Relaxed structures from a DFT study of the reaction Ge2H6(g) → GeH3* + GeH3* (dissociative adsorption; the two halves go to facing atoms of two dimer rows) at whichever two nearby dimer atoms give the lowest path (bare Ge and bare Ge) on clean Ge(001)-2×1, strained by −3.0% in its plane

They can include metastable forms and reference structures, such as a clean host or a free molecule. Learned potentials proposed many of the starting structures, and made any amorphous part.

A slab (Ge114H38), relaxed in r2SCAN+rVV10 with the first 64 atoms held:
152
Lattice="15.5209 0 0 0 15.5209 0 0 0 27.5" pbc="T T F"
H 1.94 0.792 6
H 5.82 0.792 6
H 9.701 0.792 6
H 13.581 0.792 6
H 1.94 3.088 6
H 5.82 3.088 6
H 9.701 3.088 6
H 13.581 3.088 6
H 1.94 4.672 6
H 5.82 4.672 6
H 9.701 4.672 6
H 13.581 4.672 6
H 1.94 6.968 6
H 5.82 6.968 6
H 9.701 6.968 6
H 13.581 6.968 6
H 1.94 8.552 6
H 5.82 8.552 6
H 9.701 8.552 6
H 13.581 8.552 6
H 1.94 10.849 6
H 5.82 10.849 6
H 9.701 10.849 6
H 13.581 10.849 6
H 1.94 12.433 6
H 5.82 12.433 6
H 9.701 12.433 6
H 13.581 12.433 6
H 1.94 14.729 6
H 5.82 14.729 6
H 9.701 14.729 6
H 13.581 14.729 6
Ge 1.94 1.94 7.026
Ge 5.82 1.94 7.026
Ge 9.701 1.94 7.026
Ge 13.581 1.94 7.026
Ge 1.94 5.82 7.026
Ge 5.82 5.82 7.026
Ge 9.701 5.82 7.026
Ge 13.581 5.82 7.026
Ge 1.94 9.701 7.026
Ge 5.82 9.701 7.026
Ge 9.701 9.701 7.026
Ge 13.581 9.701 7.026
Ge 1.94 13.581 7.026
Ge 5.82 13.581 7.026
Ge 9.701 13.581 7.026
Ge 13.581 13.581 7.026
Ge 0 1.94 8.47
Ge 3.88 1.94 8.47
Ge 7.76 1.94 8.47
Ge 11.641 1.94 8.47
Ge 0 5.82 8.47
Ge 3.88 5.82 8.47
Ge 7.76 5.82 8.47
Ge 11.641 5.82 8.47
Ge 0 9.701 8.47
Ge 3.88 9.701 8.47
Ge 7.76 9.701 8.47
Ge 11.641 9.701 8.47
Ge 0 13.581 8.47
Ge 3.88 13.581 8.47
Ge 7.76 13.581 8.47
Ge 11.641 13.581 8.47
Ge 3.935 0 9.917
Ge 7.747 0.002 9.899
Ge 15.503 -0.001 9.912
Ge 3.898 3.881 9.912
Ge 7.709 3.882 9.917
Ge 11.654 3.878 9.899
Ge 15.466 3.88 9.917
Ge 3.937 7.761 9.921
Ge 7.742 7.76 9.901
Ge 11.687 7.76 9.914
Ge 15.503 7.763 9.914
Ge 3.899 11.638 9.914
Ge 7.714 11.641 9.914
Ge 11.66 11.641 9.901
Ge 15.464 11.64 9.921
Ge 11.692 15.519 9.918
Ge 1.959 -0.001 11.277
Ge 1.922 3.882 11.277
Ge 9.69 3.898 11.273
Ge 1.959 7.766 11.28
Ge 9.706 7.774 11.267
Ge 1.921 11.636 11.28
Ge 9.695 11.627 11.267
Ge 9.71 15.503 11.272
Ge 5.797 3.894 11.443
Ge 13.543 3.882 11.427
Ge 5.856 7.76 11.438
Ge 13.599 7.772 11.437
Ge 5.802 11.629 11.436
Ge 13.545 11.641 11.438
Ge 5.858 15.519 11.427
Ge 13.604 15.508 11.443
Ge 1.94 1.94 12.702
Ge 9.7 1.94 12.666
Ge 1.932 5.821 12.701
Ge 9.663 5.835 12.679
Ge 1.94 9.701 12.72
Ge 9.701 9.701 12.68
Ge 1.948 13.58 12.701
Ge 9.737 13.567 12.678
Ge 5.82 1.941 12.927
Ge 13.582 1.939 12.928
Ge 13.553 5.821 12.927
Ge 5.848 13.58 12.927
Ge 5.836 5.831 12.963
Ge 5.863 9.696 12.958
Ge 13.538 9.705 12.958
Ge 13.565 13.571 12.963
Ge 3.811 1.801 14.311
Ge 11.554 1.802 14.284
Ge 0.069 2.078 14.311
Ge 7.847 2.078 14.284
Ge 0.051 5.684 14.296
Ge 7.872 5.786 14.309
Ge 3.802 5.963 14.311
Ge 11.528 6.029 14.272
Ge 3.833 9.547 14.311
Ge 11.5 9.637 14.292
Ge 7.902 9.765 14.291
Ge 0.048 9.854 14.312
Ge 0.078 13.438 14.312
Ge 7.872 13.373 14.271
Ge 11.528 13.615 14.308
Ge 3.829 13.716 14.296
Ge 2.892 3.883 15.128
Ge 10.58 3.912 15.11
Ge 0.952 7.767 15.113
Ge 2.929 11.633 15.113
Ge 0.988 15.518 15.128
Ge 8.82 15.49 15.11
Ge 8.58 7.776 15.628
Ge 10.82 11.626 15.628
Ge 0.524 3.887 15.98
Ge 8.26 3.907 15.991
Ge 3.31 7.76 15.986
Ge 11.084 7.797 16.024
Ge 0.57 11.64 15.987
Ge 8.316 11.605 16.024
Ge 3.357 15.514 15.979
Ge 11.14 15.494 15.991
H 5.903 8.064 17.524
H 13.502 11.401 17.526
Ge 7.399 7.834 17.744
Ge 11.999 11.58 17.746
H 7.586 6.521 18.501
H 11.768 12.88 18.515
H 7.951 8.972 18.6
H 11.482 10.416 18.588

A slab (Ge114H38), relaxed in r2SCAN+rVV10 with the first 64 atoms held:
152
Lattice="15.5209 0 0 0 15.5209 0 0 0 27.5" pbc="T T F"
H 1.94 0.792 6
H 5.82 0.792 6
H 9.701 0.792 6
H 13.581 0.792 6
H 1.94 3.088 6
H 5.82 3.088 6
H 9.701 3.088 6
H 13.581 3.088 6
H 1.94 4.672 6
H 5.82 4.672 6
H 9.701 4.672 6
H 13.581 4.672 6
H 1.94 6.968 6
H 5.82 6.968 6
H 9.701 6.968 6
H 13.581 6.968 6
H 1.94 8.552 6
H 5.82 8.552 6
H 9.701 8.552 6
H 13.581 8.552 6
H 1.94 10.849 6
H 5.82 10.849 6
H 9.701 10.849 6
H 13.581 10.849 6
H 1.94 12.433 6
H 5.82 12.433 6
H 9.701 12.433 6
H 13.581 12.433 6
H 1.94 14.729 6
H 5.82 14.729 6
H 9.701 14.729 6
H 13.581 14.729 6
Ge 1.94 1.94 7.026
Ge 5.82 1.94 7.026
Ge 9.701 1.94 7.026
Ge 13.581 1.94 7.026
Ge 1.94 5.82 7.026
Ge 5.82 5.82 7.026
Ge 9.701 5.82 7.026
Ge 13.581 5.82 7.026
Ge 1.94 9.701 7.026
Ge 5.82 9.701 7.026
Ge 9.701 9.701 7.026
Ge 13.581 9.701 7.026
Ge 1.94 13.581 7.026
Ge 5.82 13.581 7.026
Ge 9.701 13.581 7.026
Ge 13.581 13.581 7.026
Ge 0 1.94 8.47
Ge 3.88 1.94 8.47
Ge 7.76 1.94 8.47
Ge 11.641 1.94 8.47
Ge 0 5.82 8.47
Ge 3.88 5.82 8.47
Ge 7.76 5.82 8.47
Ge 11.641 5.82 8.47
Ge 0 9.701 8.47
Ge 3.88 9.701 8.47
Ge 7.76 9.701 8.47
Ge 11.641 9.701 8.47
Ge 0 13.581 8.47
Ge 3.88 13.581 8.47
Ge 7.76 13.581 8.47
Ge 11.641 13.581 8.47
Ge 3.935 0 9.918
Ge 7.746 0.002 9.901
Ge 15.504 -0.001 9.911
Ge 3.898 3.881 9.912
Ge 7.71 3.882 9.919
Ge 11.653 3.878 9.9
Ge 15.467 3.881 9.918
Ge 3.937 7.762 9.922
Ge 7.74 7.76 9.901
Ge 11.686 7.759 9.914
Ge 15.504 7.763 9.913
Ge 3.9 11.638 9.914
Ge 7.713 11.642 9.914
Ge 11.659 11.641 9.901
Ge 15.466 11.64 9.92
Ge 11.69 15.519 9.918
Ge 1.959 0.001 11.277
Ge 1.923 3.882 11.277
Ge 9.69 3.896 11.276
Ge 1.959 7.766 11.282
Ge 9.705 7.772 11.267
Ge 1.922 11.636 11.28
Ge 9.694 11.626 11.266
Ge 9.71 15.503 11.274
Ge 5.797 3.893 11.443
Ge 13.544 3.883 11.427
Ge 5.855 7.761 11.442
Ge 13.6 7.771 11.433
Ge 5.802 11.628 11.438
Ge 13.547 11.643 11.435
Ge 5.857 15.516 11.431
Ge 13.605 15.51 11.439
Ge 1.94 1.941 12.702
Ge 9.701 1.938 12.671
Ge 1.932 5.821 12.701
Ge 9.664 5.834 12.682
Ge 1.939 9.702 12.721
Ge 9.696 9.7 12.677
Ge 1.948 13.581 12.699
Ge 9.737 13.565 12.678
Ge 5.82 1.941 12.93
Ge 13.581 1.939 12.928
Ge 13.552 5.822 12.928
Ge 5.85 13.576 12.934
Ge 5.837 5.83 12.965
Ge 5.865 9.7 12.965
Ge 13.539 9.704 12.954
Ge 13.566 13.573 12.959
Ge 3.811 1.802 14.311
Ge 11.556 1.8 14.289
Ge 0.068 2.079 14.31
Ge 7.845 2.078 14.288
Ge 0.051 5.687 14.295
Ge 7.872 5.781 14.312
Ge 3.801 5.963 14.312
Ge 11.531 6.029 14.276
Ge 3.829 9.551 14.315
Ge 11.5 9.638 14.278
Ge 7.904 9.766 14.298
Ge 0.046 9.854 14.31
Ge 0.079 13.44 14.308
Ge 7.878 13.37 14.279
Ge 11.532 13.619 14.302
Ge 3.825 13.713 14.298
Ge 2.891 3.884 15.13
Ge 10.584 3.911 15.111
Ge 0.953 7.769 15.114
Ge 2.916 11.634 15.123
Ge 0.987 15.518 15.13
Ge 8.82 15.491 15.109
Ge 8.577 7.772 15.624
Ge 10.853 11.626 15.625
Ge 0.521 3.888 15.98
Ge 8.264 3.904 15.992
Ge 3.309 7.761 15.988
Ge 11.081 7.805 16.019
Ge 0.553 11.643 15.989
Ge 8.347 11.605 16.035
Ge 3.355 15.515 15.98
Ge 11.14 15.49 15.989
H 5.897 8.034 17.515
H 13.23 10.465 17.556
Ge 7.396 7.83 17.741
Ge 12.169 11.559 17.67
H 12.875 12.895 17.896
H 7.602 6.527 18.51
H 7.928 8.986 18.585
H 11.288 11.261 18.881

A slab (Ge114H38), relaxed in r2SCAN+rVV10 with the first 64 atoms held:
152
Lattice="15.5209 0 0 0 15.5209 0 0 0 27.5" pbc="T T F"
H 1.94 0.792 6
H 5.82 0.792 6
H 9.701 0.792 6
H 13.581 0.792 6
H 1.94 3.088 6
H 5.82 3.088 6
H 9.701 3.088 6
H 13.581 3.088 6
H 1.94 4.672 6
H 5.82 4.672 6
H 9.701 4.672 6
H 13.581 4.672 6
H 1.94 6.968 6
H 5.82 6.968 6
H 9.701 6.968 6
H 13.581 6.968 6
H 1.94 8.552 6
H 5.82 8.552 6
H 9.701 8.552 6
H 13.581 8.552 6
H 1.94 10.849 6
H 5.82 10.849 6
H 9.701 10.849 6
H 13.581 10.849 6
H 1.94 12.433 6
H 5.82 12.433 6
H 9.701 12.433 6
H 13.581 12.433 6
H 1.94 14.729 6
H 5.82 14.729 6
H 9.701 14.729 6
H 13.581 14.729 6
Ge 1.94 1.94 7.026
Ge 5.82 1.94 7.026
Ge 9.701 1.94 7.026
Ge 13.581 1.94 7.026
Ge 1.94 5.82 7.026
Ge 5.82 5.82 7.026
Ge 9.701 5.82 7.026
Ge 13.581 5.82 7.026
Ge 1.94 9.701 7.026
Ge 5.82 9.701 7.026
Ge 9.701 9.701 7.026
Ge 13.581 9.701 7.026
Ge 1.94 13.581 7.026
Ge 5.82 13.581 7.026
Ge 9.701 13.581 7.026
Ge 13.581 13.581 7.026
Ge 0 1.94 8.47
Ge 3.88 1.94 8.47
Ge 7.76 1.94 8.47
Ge 11.641 1.94 8.47
Ge 0 5.82 8.47
Ge 3.88 5.82 8.47
Ge 7.76 5.82 8.47
Ge 11.641 5.82 8.47
Ge 0 9.701 8.47
Ge 3.88 9.701 8.47
Ge 7.76 9.701 8.47
Ge 11.641 9.701 8.47
Ge 0 13.581 8.47
Ge 3.88 13.581 8.47
Ge 7.76 13.581 8.47
Ge 11.641 13.581 8.47
Ge 3.937 -0.001 9.918
Ge 7.746 0.002 9.9
Ge 11.691 -0.001 9.918
Ge 15.504 0 9.911
Ge 3.897 3.881 9.911
Ge 7.711 3.882 9.918
Ge 11.656 3.878 9.899
Ge 15.465 3.881 9.919
Ge 3.937 7.762 9.921
Ge 7.74 7.76 9.9
Ge 11.687 7.76 9.913
Ge 15.503 7.763 9.913
Ge 3.898 11.638 9.913
Ge 7.714 11.641 9.914
Ge 11.659 11.64 9.901
Ge 15.463 11.639 9.92
Ge 1.96 0 11.277
Ge 1.921 3.882 11.278
Ge 9.694 3.895 11.272
Ge 1.959 7.766 11.28
Ge 9.705 7.775 11.263
Ge 1.92 11.636 11.279
Ge 9.694 11.625 11.266
Ge 9.709 15.504 11.274
Ge 5.797 3.891 11.441
Ge 13.543 3.887 11.433
Ge 5.855 7.762 11.439
Ge 13.6 7.771 11.434
Ge 5.801 11.63 11.435
Ge 13.546 11.639 11.439
Ge 5.859 15.515 11.433
Ge 13.605 15.51 11.441
Ge 1.941 1.941 12.703
Ge 9.701 1.94 12.669
Ge 1.932 5.822 12.7
Ge 9.67 5.835 12.671
Ge 1.938 9.702 12.719
Ge 9.696 9.699 12.679
Ge 1.95 13.58 12.699
Ge 9.736 13.565 12.676
Ge 5.821 1.941 12.929
Ge 13.581 1.94 12.929
Ge 13.551 5.827 12.935
Ge 5.851 13.574 12.935
Ge 5.833 5.828 12.956
Ge 5.861 9.701 12.959
Ge 13.537 9.7 12.958
Ge 13.568 13.573 12.956
Ge 3.813 1.802 14.312
Ge 11.555 1.802 14.288
Ge 0.068 2.081 14.312
Ge 7.847 2.078 14.289
Ge 0.055 5.691 14.299
Ge 7.874 5.785 14.29
Ge 3.804 5.962 14.31
Ge 11.522 6.038 14.278
Ge 3.828 9.552 14.311
Ge 11.496 9.627 14.286
Ge 7.9 9.766 14.293
Ge 0.048 9.852 14.313
Ge 0.078 13.441 14.308
Ge 7.88 13.364 14.28
Ge 11.532 13.612 14.297
Ge 3.826 13.712 14.299
Ge 0.988 -0.001 15.129
Ge 2.893 3.883 15.128
Ge 10.581 3.913 15.112
Ge 0.963 7.771 15.123
Ge 2.916 11.633 15.123
Ge 8.82 15.488 15.112
Ge 8.549 7.768 15.628
Ge 10.854 11.625 15.627
Ge 0.524 3.89 15.981
Ge 8.26 3.918 15.986
Ge 3.327 7.761 15.988
Ge 11.055 7.804 16.04
Ge 0.552 11.644 15.987
Ge 8.348 11.596 16.038
Ge 3.357 15.513 15.98
Ge 11.143 15.485 15.987
H 6.233 6.564 17.621
H 13.144 10.412 17.636
Ge 7.224 7.727 17.668
Ge 12.177 11.595 17.669
H 6.435 9.029 17.804
H 12.992 12.882 17.793
H 8.11 7.56 18.901
H 11.286 11.462 18.902

A slab (Ge114H40), relaxed in r2SCAN+rVV10 with the first 64 atoms held:
154
Lattice="15.5209 0 0 0 15.5209 0 0 0 27.5" pbc="T T F"
H 1.94 0.792 6
H 5.82 0.792 6
H 9.701 0.792 6
H 13.581 0.792 6
H 1.94 3.088 6
H 5.82 3.088 6
H 9.701 3.088 6
H 13.581 3.088 6
H 1.94 4.672 6
H 5.82 4.672 6
H 9.701 4.672 6
H 13.581 4.672 6
H 1.94 6.968 6
H 5.82 6.968 6
H 9.701 6.968 6
H 13.581 6.968 6
H 1.94 8.552 6
H 5.82 8.552 6
H 9.701 8.552 6
H 13.581 8.552 6
H 1.94 10.849 6
H 5.82 10.849 6
H 9.701 10.849 6
H 13.581 10.849 6
H 1.94 12.433 6
H 5.82 12.433 6
H 9.701 12.433 6
H 13.581 12.433 6
H 1.94 14.729 6
H 5.82 14.729 6
H 9.701 14.729 6
H 13.581 14.729 6
Ge 1.94 1.94 7.026
Ge 5.82 1.94 7.026
Ge 9.701 1.94 7.026
Ge 13.581 1.94 7.026
Ge 1.94 5.82 7.026
Ge 5.82 5.82 7.026
Ge 9.701 5.82 7.026
Ge 13.581 5.82 7.026
Ge 1.94 9.701 7.026
Ge 5.82 9.701 7.026
Ge 9.701 9.701 7.026
Ge 13.581 9.701 7.026
Ge 1.94 13.581 7.026
Ge 5.82 13.581 7.026
Ge 9.701 13.581 7.026
Ge 13.581 13.581 7.026
Ge 0 1.94 8.47
Ge 3.88 1.94 8.47
Ge 7.76 1.94 8.47
Ge 11.641 1.94 8.47
Ge 0 5.82 8.47
Ge 3.88 5.82 8.47
Ge 7.76 5.82 8.47
Ge 11.641 5.82 8.47
Ge 0 9.701 8.47
Ge 3.88 9.701 8.47
Ge 7.76 9.701 8.47
Ge 11.641 9.701 8.47
Ge 0 13.581 8.47
Ge 3.88 13.581 8.47
Ge 7.76 13.581 8.47
Ge 11.641 13.581 8.47
Ge 3.932 0.001 9.913
Ge 7.746 0.003 9.905
Ge 11.692 0.001 9.917
Ge 15.499 0 9.909
Ge 3.902 3.88 9.909
Ge 7.709 3.879 9.917
Ge 11.656 3.877 9.904
Ge 15.47 3.879 9.913
Ge 3.935 7.76 9.915
Ge 7.739 7.76 9.904
Ge 11.686 7.76 9.909
Ge 15.506 7.761 9.908
Ge 3.895 11.64 9.908
Ge 7.714 11.641 9.909
Ge 11.661 11.641 9.904
Ge 15.465 11.641 9.914
Ge 1.956 0.002 11.274
Ge 1.925 3.88 11.274
Ge 9.688 3.88 11.277
Ge 1.96 7.761 11.278
Ge 9.712 7.764 11.266
Ge 1.92 11.641 11.277
Ge 9.688 11.637 11.268
Ge 9.714 15.519 11.278
Ge 5.848 0.007 11.428
Ge 5.797 3.887 11.442
Ge 13.554 3.873 11.427
Ge 5.846 7.755 11.437
Ge 13.601 7.765 11.426
Ge 5.8 11.636 11.426
Ge 13.554 11.646 11.436
Ge 13.604 15.514 11.442
Ge 1.94 1.941 12.7
Ge 9.7 1.94 12.709
Ge 1.943 5.819 12.7
Ge 9.672 5.821 12.674
Ge 1.938 9.701 12.706
Ge 9.697 9.699 12.669
Ge 1.938 13.583 12.699
Ge 9.732 13.579 12.677
Ge 5.821 1.94 12.923
Ge 13.581 1.94 12.922
Ge 5.837 5.82 12.936
Ge 13.598 5.819 12.9
Ge 5.815 9.703 12.915
Ge 13.585 9.698 12.914
Ge 5.804 13.582 12.901
Ge 13.565 13.581 12.936
Ge 11.563 5.842 14.241
Ge 7.859 9.695 14.24
Ge 11.538 9.705 14.234
Ge 7.839 13.559 14.241
Ge 3.812 1.804 14.306
Ge 11.577 1.789 14.32
Ge 0.069 2.077 14.305
Ge 7.824 2.091 14.321
Ge 0.071 5.679 14.305
Ge 7.869 5.726 14.289
Ge 3.818 5.959 14.305
Ge 3.815 9.561 14.31
Ge 0.062 9.841 14.311
Ge 0.064 13.443 14.303
Ge 3.81 13.723 14.305
Ge 11.536 13.674 14.294
Ge 2.904 3.883 15.126
Ge 0.975 7.762 15.123
Ge 2.903 11.641 15.122
Ge 0.977 15.519 15.125
Ge 8.796 0.049 15.155
Ge 10.606 3.831 15.156
Ge 10.892 7.771 15.548
Ge 8.405 7.732 15.551
Ge 8.51 11.632 15.55
Ge 10.996 11.664 15.551
Ge 3.347 0.003 15.977
Ge 0.532 3.878 15.977
Ge 8.238 3.916 15.968
Ge 3.343 7.758 15.977
Ge 0.536 11.646 15.976
Ge 11.164 15.487 15.97
H 11.491 7.75 16.964
H 7.912 11.657 16.966
Ge 7.428 7.756 17.769
H 12.912 10.373 17.848
Ge 11.976 11.576 17.766
H 6.414 6.622 17.881
H 6.709 9.084 17.995
H 12.781 12.846 18.024
H 8.494 7.581 18.847
H 10.903 11.44 18.843

A slab (Ge114H38), relaxed in r2SCAN+rVV10 with the first 64 atoms held:
152
Lattice="15.5209 0 0 0 15.5209 0 0 0 27.5" pbc="T T F"
H 1.94 0.792 6
H 5.82 0.792 6
H 9.701 0.792 6
H 13.581 0.792 6
H 1.94 3.088 6
H 5.82 3.088 6
H 9.701 3.088 6
H 13.581 3.088 6
H 1.94 4.672 6
H 5.82 4.672 6
H 9.701 4.672 6
H 13.581 4.672 6
H 1.94 6.968 6
H 5.82 6.968 6
H 9.701 6.968 6
H 13.581 6.968 6
H 1.94 8.552 6
H 5.82 8.552 6
H 9.701 8.552 6
H 13.581 8.552 6
H 1.94 10.849 6
H 5.82 10.849 6
H 9.701 10.849 6
H 13.581 10.849 6
H 1.94 12.433 6
H 5.82 12.433 6
H 9.701 12.433 6
H 13.581 12.433 6
H 1.94 14.729 6
H 5.82 14.729 6
H 9.701 14.729 6
H 13.581 14.729 6
Ge 1.94 1.94 7.026
Ge 5.82 1.94 7.026
Ge 9.701 1.94 7.026
Ge 13.581 1.94 7.026
Ge 1.94 5.82 7.026
Ge 5.82 5.82 7.026
Ge 9.701 5.82 7.026
Ge 13.581 5.82 7.026
Ge 1.94 9.701 7.026
Ge 5.82 9.701 7.026
Ge 9.701 9.701 7.026
Ge 13.581 9.701 7.026
Ge 1.94 13.581 7.026
Ge 5.82 13.581 7.026
Ge 9.701 13.581 7.026
Ge 13.581 13.581 7.026
Ge 0 1.94 8.47
Ge 3.88 1.94 8.47
Ge 7.76 1.94 8.47
Ge 11.641 1.94 8.47
Ge 0 5.82 8.47
Ge 3.88 5.82 8.47
Ge 7.76 5.82 8.47
Ge 11.641 5.82 8.47
Ge 0 9.701 8.47
Ge 3.88 9.701 8.47
Ge 7.76 9.701 8.47
Ge 11.641 9.701 8.47
Ge 0 13.581 8.47
Ge 3.88 13.581 8.47
Ge 7.76 13.581 8.47
Ge 11.641 13.581 8.47
Ge 3.931 0.001 9.913
Ge 7.745 0.003 9.905
Ge 11.693 0.001 9.916
Ge 15.501 0.001 9.908
Ge 3.9 3.88 9.908
Ge 7.708 3.88 9.916
Ge 11.657 3.877 9.904
Ge 15.471 3.879 9.912
Ge 3.934 7.76 9.915
Ge 7.739 7.76 9.907
Ge 11.687 7.761 9.912
Ge 15.506 7.76 9.906
Ge 3.895 11.64 9.907
Ge 7.714 11.64 9.912
Ge 11.66 11.641 9.907
Ge 15.466 11.642 9.914
Ge 1.956 0.001 11.274
Ge 1.924 3.88 11.275
Ge 9.689 3.88 11.276
Ge 1.959 7.761 11.277
Ge 9.712 7.765 11.274
Ge 1.921 11.64 11.276
Ge 9.688 11.637 11.276
Ge 9.714 15.518 11.278
Ge 5.847 0.007 11.427
Ge 5.794 3.885 11.439
Ge 13.555 3.872 11.427
Ge 5.845 7.752 11.437
Ge 13.604 7.763 11.424
Ge 5.797 11.638 11.426
Ge 13.555 11.651 11.437
Ge 13.607 15.517 11.439
Ge 1.94 1.94 12.7
Ge 9.7 1.94 12.706
Ge 1.941 5.82 12.7
Ge 9.66 5.822 12.68
Ge 1.938 9.701 12.704
Ge 9.694 9.699 12.689
Ge 1.941 13.582 12.699
Ge 9.742 13.577 12.685
Ge 5.819 1.94 12.921
Ge 13.582 1.94 12.921
Ge 5.829 5.816 12.936
Ge 13.598 5.818 12.9
Ge 5.809 9.704 12.912
Ge 13.591 9.697 12.909
Ge 5.805 13.583 12.901
Ge 13.571 13.586 12.935
Ge 11.569 5.861 14.247
Ge 11.559 9.706 14.246
Ge 7.833 13.537 14.249
Ge 3.811 1.805 14.306
Ge 11.577 1.79 14.314
Ge 0.068 2.077 14.307
Ge 7.823 2.089 14.316
Ge 0.069 5.679 14.306
Ge 7.855 5.711 14.292
Ge 3.813 5.96 14.306
Ge 3.812 9.562 14.308
Ge 7.837 9.701 14.257
Ge 0.064 9.842 14.309
Ge 0.068 13.444 14.303
Ge 3.811 13.724 14.306
Ge 11.549 13.689 14.298
Ge 0.978 -0.001 15.126
Ge 8.789 0.041 15.139
Ge 10.61 3.838 15.138
Ge 2.902 3.883 15.127
Ge 0.97 7.762 15.123
Ge 2.907 11.642 15.124
Ge 8.381 7.723 15.548
Ge 11.019 11.674 15.55
Ge 10.891 7.778 15.582
Ge 8.507 11.627 15.599
Ge 3.349 0.004 15.978
Ge 0.532 3.878 15.978
Ge 8.246 3.905 15.97
Ge 3.339 7.76 15.977
Ge 0.537 11.646 15.976
Ge 11.153 15.498 15.972
H 6.288 6.724 17.845
Ge 7.407 7.758 17.767
H 12.894 10.322 17.839
Ge 12.022 11.573 17.754
H 6.826 9.144 18.035
H 12.894 12.803 17.987
H 8.453 7.444 18.832
H 10.955 11.503 18.842
